Relaxed structures from a DFT study of a vacancy of Si in free-standing monolayer MoSi2N4

They can include metastable forms and reference structures, such as a clean host or a free molecule. Learned potentials proposed many of the starting structures, and made any amorphous part.

A slab (Mo36N144Si71, net moment 2 μB), relaxed in r2SCAN+rVV10:
251
Lattice="17.3378 0 0 -8.6689 15.015 0 0 0 23" pbc="T T F"
N 1.448 0.832 7.951
N 4.333 0.834 7.964
N 7.223 0.835 7.958
N 10.115 0.835 7.959
N 13.005 0.834 7.966
N 15.889 0.832 7.951
N 0 3.341 7.951
N 2.886 3.335 7.965
N 5.777 3.336 7.958
N 8.669 3.336 7.953
N 11.561 3.336 7.959
N 14.451 3.335 7.966
N -1.444 5.838 7.965
N 1.444 5.838 7.964
N 4.333 5.838 7.958
N 7.224 5.839 7.95
N 10.114 5.839 7.951
N 13.005 5.837 7.959
N -2.889 8.341 7.958
N 0 8.341 7.959
N 2.889 8.341 7.958
N 5.779 8.342 7.953
N 8.669 8.343 7.951
N 11.559 8.342 7.953
N -4.335 10.845 7.958
N -1.445 10.844 7.957
N 1.445 10.844 7.958
N 4.335 10.846 7.959
N 7.225 10.847 7.959
N 10.113 10.847 7.959
N -5.78 13.348 7.965
N -2.89 13.347 7.959
N 0 13.347 7.958
N 2.891 13.348 7.96
N 5.78 13.348 7.966
N 8.669 13.351 7.966
Si 0 1.669 8.433
Si 7.224 4.171 8.448
Si 10.114 4.171 8.449
Si 5.779 6.673 8.448
Si 8.669 6.674 8.445
Si 11.559 6.673 8.449
Si 7.224 9.177 8.448
Si 10.113 9.177 8.449
Si 2.887 1.667 8.461
Si 5.778 1.668 8.456
Si 8.669 1.669 8.451
Si 11.56 1.668 8.457
Si 14.451 1.667 8.463
Si -1.442 4.17 8.462
Si 1.442 4.17 8.461
Si 4.332 4.17 8.455
Si 13.006 4.169 8.456
Si -2.889 6.673 8.457
Si 0 6.674 8.459
Si 2.889 6.673 8.456
Si -4.335 9.176 8.451
Si -1.445 9.176 8.454
Si 1.445 9.176 8.454
Si 4.335 9.176 8.451
Si -5.78 11.68 8.456
Si -2.89 11.679 8.454
Si 0 11.679 8.454
Si 2.89 11.679 8.455
Si 5.78 11.68 8.457
Si 8.669 11.682 8.456
Si -7.224 14.184 8.462
Si -4.334 14.181 8.459
Si -1.445 14.181 8.454
Si 1.445 14.181 8.455
Si 4.334 14.181 8.46
Si 7.224 14.184 8.463
N 0 1.669 10.159
N 2.889 1.664 10.198
N 5.778 1.667 10.191
N 8.669 1.667 10.184
N 11.56 1.667 10.192
N 14.45 1.664 10.2
N -1.441 4.173 10.199
N 1.441 4.173 10.198
N 4.33 4.168 10.19
N 7.224 4.17 10.182
N 10.114 4.17 10.182
N 13.009 4.168 10.191
N -2.888 6.673 10.192
N 0 6.678 10.194
N 2.888 6.673 10.191
N 5.778 6.673 10.182
N 8.669 6.674 10.179
N 11.559 6.673 10.182
N -4.334 9.177 10.185
N -1.444 9.178 10.188
N 1.444 9.178 10.188
N 4.333 9.177 10.184
N 7.224 9.177 10.182
N 10.114 9.177 10.182
N -5.779 11.68 10.192
N -2.888 11.678 10.188
N 0 11.679 10.188
N 2.888 11.679 10.189
N 5.779 11.681 10.192
N 8.669 11.685 10.191
N -7.221 14.184 10.199
N -4.331 14.179 10.194
N -1.444 14.179 10.188
N 1.444 14.179 10.189
N 4.331 14.179 10.195
N 7.221 14.185 10.2
Mo 0 0.019 11.443
Mo 8.669 -0.001 11.43
Mo -1.428 2.494 11.443
Mo 1.43 2.494 11.441
Mo 4.334 2.498 11.434
Mo 7.226 2.503 11.426
Mo 10.112 2.503 11.426
Mo 13.004 2.498 11.436
Mo -2.885 5.007 11.436
Mo 0 5.012 11.44
Mo 2.885 5.008 11.434
Mo 5.777 5.004 11.425
Mo 8.669 5.005 11.423
Mo 11.561 5.004 11.426
Mo -4.336 7.509 11.426
Mo -1.445 7.511 11.433
Mo 1.445 7.511 11.433
Mo 4.336 7.509 11.426
Mo 7.224 7.508 11.423
Mo 10.114 7.508 11.423
Mo -5.779 10.008 11.426
Mo -2.889 10.011 11.43
Mo 0 10.012 11.432
Mo 2.888 10.011 11.43
Mo 5.779 10.008 11.426
Mo 8.669 10.013 11.425
Mo -7.22 12.515 11.436
Mo -4.332 12.511 11.433
Mo -1.444 12.512 11.432
Mo 1.443 12.512 11.432
Mo 4.331 12.511 11.434
Mo 7.22 12.516 11.436
Mo -5.774 15.012 11.44
Mo -2.887 15.013 11.433
Mo 2.887 15.013 11.434
Mo 5.774 15.012 11.442
N 0.001 1.669 12.563
N 2.887 1.661 12.676
N 5.786 1.67 12.668
N 8.669 1.671 12.668
N 11.551 1.671 12.668
N 14.45 1.661 12.678
N -1.437 4.173 12.677
N 1.437 4.173 12.676
N 4.336 4.172 12.667
N 7.225 4.173 12.665
N 10.112 4.173 12.666
N 13.001 4.172 12.669
N -2.894 6.678 12.668
N 0 6.68 12.676
N 2.894 6.678 12.668
N 5.781 6.674 12.665
N 8.669 6.673 12.664
N 11.556 6.674 12.666
N -4.336 9.175 12.669
N -1.445 9.179 12.674
N 1.445 9.178 12.674
N 4.336 9.175 12.668
N 7.225 9.174 12.666
N 10.113 9.174 12.666
N -5.777 11.672 12.668
N -2.888 11.677 12.674
N 0 11.678 12.675
N 2.887 11.677 12.674
N 5.778 11.671 12.668
N 8.669 11.676 12.668
N -7.218 14.187 12.677
N -4.329 14.178 12.676
N -1.443 14.18 12.674
N 1.442 14.18 12.674
N 4.328 14.177 12.677
N 7.218 14.187 12.678
Si 2.862 1.663 14.438
Si 5.781 1.671 14.41
Si 8.669 1.669 14.406
Si 11.556 1.671 14.411
Si 14.48 1.659 14.444
Si -1.426 4.148 14.44
Si 1.425 4.15 14.438
Si 4.33 4.168 14.409
Si 7.224 4.173 14.403
Si 10.113 4.172 14.404
Si 13.008 4.167 14.411
Si -2.893 6.674 14.411
Si 0 6.659 14.422
Si 2.893 6.674 14.41
Si 5.78 6.673 14.403
Si 8.669 6.674 14.401
Si 11.557 6.673 14.404
Si -4.336 9.175 14.406
Si -1.445 9.173 14.413
Si 1.444 9.173 14.413
Si 4.335 9.175 14.406
Si 7.225 9.175 14.404
Si 10.112 9.175 14.404
Si -5.781 11.675 14.411
Si -2.892 11.68 14.413
Si 0 11.678 14.413
Si 2.891 11.68 14.414
Si 5.78 11.676 14.411
Si 8.668 11.684 14.411
Si -7.234 14.208 14.439
Si -4.347 14.188 14.422
Si -1.448 14.182 14.413
Si 1.447 14.182 14.413
Si 4.347 14.189 14.424
Si 7.232 14.213 14.443
N 4.355 0.842 14.895
N 7.229 0.836 14.898
N 10.108 0.836 14.898
N 12.98 0.842 14.896
N 2.901 3.344 14.893
N 5.785 3.342 14.893
N 8.669 3.339 14.894
N 11.552 3.342 14.894
N 14.436 3.343 14.895
N 4.341 5.842 14.893
N 7.226 5.841 14.894
N 10.111 5.841 14.894
N 12.996 5.841 14.894
N -1.462 5.853 14.896
N 1.462 5.854 14.895
N -2.894 8.345 14.898
N 0 8.341 14.902
N 2.894 8.345 14.898
N 5.781 8.34 14.894
N 8.669 8.339 14.894
N 11.556 8.341 14.895
N -4.334 10.839 14.898
N -1.445 10.844 14.903
N 1.445 10.844 14.903
N 4.333 10.838 14.898
N 7.225 10.837 14.894
N 10.112 10.837 14.894
N -5.776 13.325 14.896
N -2.891 13.347 14.902
N -0.001 13.347 14.903
N 2.89 13.347 14.902
N 5.774 13.323 14.896
N 8.668 13.333 14.894
N 1.583 0.755 15.049
N 15.757 0.756 15.05
N 0 3.495 15.049

A slab (Mo36N144Si71, net moment 4 μB), relaxed in r2SCAN+rVV10:
251
Lattice="17.3378 0 0 -8.6689 15.015 0 0 0 23" pbc="T T F"
N 1.447 0.833 7.952
N 4.333 0.834 7.961
N 7.223 0.834 7.958
N 10.114 0.834 7.958
N 13.004 0.834 7.961
N 15.89 0.833 7.952
N 0 3.34 7.952
N 2.887 3.335 7.962
N 5.777 3.336 7.956
N 8.669 3.336 7.953
N 11.56 3.336 7.956
N 14.45 3.335 7.962
N -1.444 5.839 7.961
N 1.444 5.839 7.961
N 4.333 5.838 7.957
N 7.223 5.839 7.951
N 10.114 5.839 7.951
N 13.005 5.838 7.957
N -2.889 8.341 7.958
N 0 8.341 7.96
N 2.889 8.341 7.958
N 5.778 8.342 7.953
N 8.669 8.343 7.951
N 11.559 8.342 7.953
N -4.335 10.845 7.958
N -1.445 10.844 7.96
N 1.445 10.844 7.96
N 4.334 10.845 7.958
N 7.224 10.846 7.956
N 10.113 10.846 7.957
N -5.779 13.348 7.961
N -2.89 13.347 7.96
N 0 13.347 7.96
N 2.89 13.347 7.96
N 5.779 13.348 7.961
N 8.669 13.35 7.962
Si 0 1.668 8.441
Si 7.223 4.17 8.448
Si 10.115 4.17 8.447
Si 5.778 6.673 8.448
Si 8.669 6.673 8.445
Si 11.56 6.673 8.448
Si 7.224 9.177 8.448
Si 10.114 9.177 8.448
Si 2.887 1.667 8.46
Si 5.777 1.668 8.454
Si 8.669 1.668 8.451
Si 11.56 1.668 8.454
Si 14.45 1.667 8.46
Si -1.443 4.17 8.46
Si 1.442 4.17 8.46
Si 4.331 4.169 8.453
Si 13.006 4.169 8.453
Si -2.888 6.672 8.454
Si 0 6.672 8.458
Si 2.888 6.672 8.454
Si -4.334 9.176 8.451
Si -1.445 9.175 8.455
Si 1.444 9.175 8.455
Si 4.334 9.176 8.451
Si -5.78 11.68 8.454
Si -2.89 11.679 8.455
Si 0 11.678 8.455
Si 2.89 11.679 8.455
Si 5.779 11.68 8.454
Si 8.669 11.682 8.454
Si -7.224 14.183 8.46
Si -4.336 14.181 8.458
Si -1.446 14.181 8.455
Si 1.445 14.181 8.455
Si 4.335 14.181 8.458
Si 7.224 14.184 8.46
N 0 1.668 10.167
N 2.888 1.664 10.194
N 5.777 1.668 10.189
N 8.669 1.668 10.185
N 11.561 1.668 10.189
N 14.449 1.664 10.194
N -1.44 4.172 10.195
N 1.44 4.172 10.195
N 4.33 4.168 10.188
N 7.223 4.171 10.182
N 10.114 4.171 10.182
N 13.008 4.168 10.188
N -2.888 6.672 10.189
N 0 6.674 10.193
N 2.888 6.672 10.189
N 5.778 6.673 10.182
N 8.669 6.674 10.18
N 11.559 6.673 10.182
N -4.334 9.176 10.185
N -1.444 9.176 10.19
N 1.444 9.176 10.19
N 4.334 9.176 10.185
N 7.224 9.177 10.182
N 10.113 9.177 10.182
N -5.78 11.681 10.189
N -2.89 11.679 10.19
N 0 11.678 10.19
N 2.889 11.679 10.19
N 5.78 11.681 10.189
N 8.669 11.684 10.188
N -7.221 14.184 10.195
N -4.334 14.18 10.193
N -1.446 14.181 10.19
N 1.445 14.181 10.19
N 4.334 14.18 10.193
N 7.22 14.184 10.194
Mo 0 0.012 11.441
Mo 2.888 0.001 11.44
Mo 5.778 0 11.433
Mo 8.669 0.002 11.43
Mo 11.559 0 11.433
Mo 14.449 0.001 11.44
Mo -1.434 2.496 11.441
Mo 1.434 2.496 11.441
Mo 4.332 2.502 11.434
Mo 7.223 2.503 11.425
Mo 10.114 2.503 11.425
Mo 13.006 2.502 11.434
Mo -2.888 5.003 11.434
Mo 0 5.004 11.44
Mo 2.888 5.003 11.434
Mo 5.779 5.005 11.424
Mo 8.669 5.006 11.422
Mo 11.559 5.005 11.424
Mo -4.335 7.507 11.425
Mo -1.445 7.507 11.433
Mo 1.444 7.507 11.433
Mo 4.334 7.507 11.425
Mo 7.224 7.507 11.422
Mo 10.113 7.507 11.422
Mo -5.78 10.011 11.426
Mo -2.891 10.009 11.43
Mo 0 10.01 11.432
Mo 2.891 10.009 11.43
Mo 5.78 10.011 11.425
Mo 8.669 10.011 11.424
Mo -7.225 12.515 11.434
Mo -4.335 12.513 11.433
Mo -1.445 12.513 11.432
Mo 1.445 12.513 11.432
Mo 4.335 12.513 11.433
Mo 7.225 12.515 11.434
N 0 1.668 12.586
N 2.886 1.663 12.68
N 5.784 1.671 12.669
N 8.669 1.671 12.666
N 11.554 1.672 12.669
N 14.451 1.663 12.68
N -1.439 4.171 12.68
N 1.438 4.171 12.68
N 4.337 4.173 12.668
N 7.225 4.173 12.663
N 10.112 4.173 12.663
N 13 4.173 12.668
N -2.895 6.676 12.669
N 0 6.675 12.676
N 2.894 6.676 12.669
N 5.782 6.674 12.663
N 8.669 6.673 12.661
N 11.556 6.674 12.663
N -4.337 9.175 12.666
N -1.446 9.176 12.672
N 1.445 9.176 12.672
N 4.337 9.175 12.666
N 7.225 9.174 12.663
N 10.112 9.174 12.663
N -5.78 11.673 12.669
N -2.89 11.678 12.672
N 0 11.678 12.672
N 2.89 11.678 12.672
N 5.779 11.673 12.669
N 8.669 11.675 12.668
N -7.221 14.186 12.68
N -4.333 14.18 12.676
N -1.444 14.182 12.672
N 1.444 14.182 12.672
N 4.333 14.18 12.676
N 7.221 14.186 12.68
Si 2.86 1.661 14.44
Si 5.78 1.67 14.411
Si 8.669 1.669 14.405
Si 11.557 1.67 14.411
Si 14.477 1.661 14.44
Si -1.424 4.149 14.44
Si 1.424 4.15 14.44
Si 4.329 4.168 14.41
Si 7.223 4.172 14.402
Si 10.114 4.172 14.402
Si 13.009 4.168 14.41
Si -2.892 6.673 14.411
Si 0 6.658 14.423
Si 2.892 6.673 14.411
Si 5.779 6.673 14.402
Si 8.669 6.673 14.4
Si 11.558 6.673 14.402
Si -4.335 9.176 14.405
Si -1.444 9.173 14.412
Si 1.444 9.173 14.412
Si 4.335 9.176 14.405
Si 7.225 9.176 14.402
Si 10.113 9.176 14.402
Si -5.781 11.677 14.411
Si -2.892 11.681 14.412
Si 0 11.679 14.412
Si 2.892 11.681 14.412
Si 5.78 11.677 14.411
Si 8.669 11.685 14.41
Si -7.233 14.21 14.44
Si -4.348 14.189 14.423
Si -1.448 14.182 14.412
Si 1.448 14.182 14.412
Si 4.348 14.189 14.423
Si 7.232 14.21 14.44
N 4.356 0.841 14.899
N 7.23 0.836 14.897
N 10.108 0.836 14.897
N 12.981 0.841 14.899
N 2.901 3.344 14.895
N 5.785 3.342 14.894
N 8.669 3.339 14.892
N 11.552 3.342 14.894
N 14.436 3.344 14.895
N 4.342 5.842 14.894
N 7.226 5.841 14.891
N 10.111 5.841 14.891
N 12.996 5.842 14.894
N -1.462 5.855 14.899
N 1.462 5.855 14.899
N -2.894 8.346 14.897
N 0 8.341 14.9
N 2.894 8.346 14.897
N 5.781 8.341 14.892
N 8.669 8.339 14.891
N 11.556 8.341 14.892
N -4.333 10.839 14.897
N -1.445 10.844 14.9
N 1.445 10.844 14.9
N 4.333 10.839 14.897
N 7.225 10.836 14.894
N 10.112 10.836 14.894
N -5.774 13.324 14.899
N -2.89 13.347 14.9
N 0 13.347 14.9
N 2.89 13.347 14.9
N 5.774 13.324 14.899
N 8.669 13.333 14.895
N 1.58 0.756 15.048
N 15.758 0.756 15.048
N 0 3.493 15.049

A slab (Mo36N144Si71), relaxed in r2SCAN+rVV10:
251
Lattice="17.3378 0 0 -8.6689 15.015 0 0 0 23" pbc="T T F"
N 4.351 0.828 7.911
N 7.248 0.827 7.929
N 2.895 3.34 7.939
N 5.791 3.336 7.928
N 8.686 3.332 7.947
N 4.34 5.842 7.935
N 7.233 5.836 7.938
N 2.895 8.336 7.95
N 5.783 8.339 7.936
N 8.676 8.335 7.938
N 11.571 8.329 7.947
N -4.316 10.827 7.929
N -1.426 10.827 7.949
N 4.341 10.842 7.95
N 7.224 10.838 7.935
N 10.12 10.834 7.928
N -5.766 13.335 7.911
N -2.866 13.333 7.922
N 0.024 13.339 7.949
N 8.669 13.34 7.939
N 1.447 0.833 7.957
N 10.141 0.832 7.963
N 13.034 0.837 8.003
N 15.915 0.834 8.017
N 0.011 3.318 8.017
N 11.58 3.331 7.977
N 14.468 3.325 8.011
N -1.432 5.811 8.003
N 1.45 5.828 7.968
N 10.127 5.831 7.951
N 13.019 5.823 7.977
N -2.874 8.319 7.963
N 0.01 8.323 7.969
N 1.459 10.836 7.956
N 2.911 13.347 7.969
N 5.791 13.348 7.967
Si 2.904 1.665 8.414
Si 5.798 1.663 8.411
Si 8.689 1.663 8.441
Si 4.343 4.172 8.425
Si 7.236 4.168 8.432
Si 2.895 6.668 8.447
Si 5.785 6.672 8.43
Si 8.679 6.668 8.436
Si -4.32 9.161 8.441
Si 4.34 9.173 8.439
Si 7.229 9.171 8.43
Si 10.123 9.167 8.432
Si -5.766 11.665 8.411
Si -2.873 11.665 8.428
Si 0.015 11.669 8.446
Si 5.786 11.677 8.447
Si 8.672 11.67 8.424
Si -7.214 14.17 8.414
Si -4.317 14.171 8.4
Si -1.425 14.173 8.428
Si 0.02 1.657 8.53
Si 11.582 1.665 8.479
Si 14.475 1.665 8.521
Si -1.428 4.15 8.521
Si 1.456 4.164 8.48
Si 10.13 4.165 8.453
Si 13.022 4.16 8.489
Si -2.875 6.654 8.479
Si 0.011 6.657 8.481
Si 11.572 6.662 8.453
Si -1.432 9.16 8.456
Si 1.453 9.167 8.454
Si 2.901 11.676 8.454
Si 1.465 14.178 8.456
Si 4.354 14.18 8.481
Si 7.236 14.175 8.48
N 2.92 1.668 10.139
N 5.812 1.663 10.144
N -5.758 11.653 10.144
N -7.208 14.154 10.139
N -4.304 14.163 10.134
N 8.687 1.664 10.176
N 11.583 1.668 10.212
N 1.447 4.168 10.211
N 4.344 4.187 10.157
N 7.237 4.17 10.167
N 10.13 4.166 10.188
N 13.028 4.156 10.225
N -2.877 6.652 10.212
N 0.003 6.655 10.215
N 2.887 6.674 10.182
N 5.785 6.675 10.165
N 8.678 6.668 10.171
N 11.57 6.662 10.188
N -4.322 9.162 10.176
N -1.437 9.163 10.191
N 1.446 9.171 10.189
N 4.333 9.177 10.174
N 7.225 9.17 10.165
N 10.121 9.164 10.167
N -2.874 11.666 10.164
N 0.009 11.673 10.181
N 2.894 11.68 10.189
N 5.778 11.68 10.182
N 8.659 11.662 10.157
N -1.426 14.174 10.164
N 1.46 14.18 10.191
N 4.351 14.187 10.215
N 7.227 14.18 10.211
N 0.035 1.648 10.28
N 14.498 1.673 10.26
N -1.424 4.125 10.26
Mo 4.373 2.509 11.367
Mo 7.238 2.499 11.405
Mo 10.123 2.501 11.43
Mo 2.897 5.004 11.425
Mo 5.789 5.01 11.403
Mo 8.675 5.002 11.414
Mo 11.57 4.999 11.439
Mo -4.329 7.5 11.43
Mo -1.437 7.499 11.446
Mo 1.447 7.506 11.436
Mo 4.337 7.507 11.41
Mo 7.23 7.504 11.406
Mo 10.12 7.503 11.414
Mo -5.769 10 11.405
Mo -2.884 10.006 11.418
Mo 0.001 10.007 11.428
Mo 2.892 10.008 11.424
Mo 5.781 10.008 11.41
Mo 8.669 9.999 11.403
Mo -4.323 12.502 11.391
Mo -1.438 12.508 11.411
Mo 1.448 12.513 11.428
Mo 4.337 12.512 11.435
Mo 7.229 12.506 11.425
Mo 10.128 12.476 11.366
Mo -5.741 14.993 11.351
Mo -2.875 15.011 11.391
Mo 0.007 15.012 11.418
Mo 2.901 15.012 11.446
Mo 14.469 0.008 11.475
Mo 1.514 2.482 11.454
Mo 13.025 2.496 11.477
Mo -2.873 4.99 11.477
Mo 0.004 4.983 11.475
Mo -8.616 14.965 11.454
Mo -1.399 2.476 11.556
N 2.995 1.675 12.558
N 5.784 1.666 12.633
N 4.351 4.17 12.636
N 7.225 4.17 12.645
N 5.785 6.674 12.645
N 7.227 9.17 12.645
N 10.115 9.175 12.645
N -5.775 11.676 12.633
N -2.891 11.682 12.647
N 8.678 11.664 12.636
N -7.177 14.087 12.558
N -4.331 14.179 12.616
N -1.449 14.181 12.647
N 8.663 1.667 12.657
N 11.548 1.67 12.682
N 14.458 1.657 12.738
N -1.43 4.167 12.738
N 1.471 4.165 12.685
N 10.11 4.171 12.666
N 13.002 4.172 12.698
N -2.896 6.681 12.682
N 0.004 6.675 12.691
N 2.905 6.68 12.654
N 8.67 6.673 12.65
N 11.556 6.676 12.666
N -4.336 9.182 12.657
N -1.446 9.181 12.669
N 1.446 9.178 12.667
N 4.339 9.173 12.651
N -0.004 11.68 12.662
N 2.888 11.676 12.667
N 5.782 11.662 12.654
N 1.44 14.179 12.669
N 4.336 14.176 12.691
N 7.242 14.161 12.685
N 0.436 1.417 12.921
N 1.189 0.982 14.24
Si 2.781 1.732 14.264
Si -7.333 14.243 14.264
Si 5.717 1.68 14.378
Si 8.633 1.672 14.398
Si 11.535 1.672 14.429
Si 4.308 4.177 14.382
Si 7.207 4.172 14.386
Si 10.103 4.174 14.407
Si 13.012 4.166 14.449
Si -2.904 6.692 14.429
Si -0.015 6.665 14.448
Si 2.885 6.689 14.399
Si 5.774 6.676 14.385
Si 8.662 6.677 14.39
Si 11.551 6.681 14.407
Si -4.356 9.205 14.398
Si -1.461 9.189 14.413
Si 1.432 9.182 14.41
Si 4.328 9.18 14.392
Si 7.219 9.18 14.385
Si 10.104 9.19 14.385
Si -5.82 11.726 14.377
Si -2.919 11.703 14.388
Si -0.019 11.69 14.403
Si 2.878 11.686 14.41
Si 5.763 11.675 14.399
Si 8.65 11.698 14.382
Si -4.398 14.217 14.359
Si -1.481 14.194 14.388
Si 1.426 14.188 14.413
Si 4.334 14.198 14.448
Si 14.493 1.639 14.542
Si -1.397 4.147 14.543
Si 1.361 4.178 14.487
Si 7.176 14.25 14.487
N 4.232 0.869 14.836
N -5.86 13.418 14.836
N 7.171 0.846 14.873
N 10.068 0.841 14.895
N 12.935 0.842 14.923
N 2.875 3.349 14.852
N 5.759 3.344 14.868
N 8.647 3.342 14.883
N 11.534 3.347 14.905
N 14.426 3.349 14.946
N 4.335 5.847 14.871
N 7.217 5.842 14.874
N 10.1 5.847 14.888
N -1.486 5.894 14.923
N 1.469 5.898 14.898
N 12.982 5.855 14.905
N 5.777 8.343 14.874
N 8.663 8.346 14.874
N -2.918 8.378 14.895
N -0.015 8.364 14.9
N 2.89 8.36 14.884
N 11.543 8.358 14.883
N 4.319 10.835 14.884
N 7.218 10.84 14.87
N -4.371 10.884 14.873
N -1.474 10.868 14.886
N 1.426 10.855 14.892
N 10.097 10.858 14.868
N 2.863 13.349 14.9
N 5.741 13.297 14.898
N -2.943 13.377 14.862
N -0.035 13.36 14.886
N 8.651 13.353 14.852
N 15.726 0.735 15.088
N 0.003 3.532 15.089
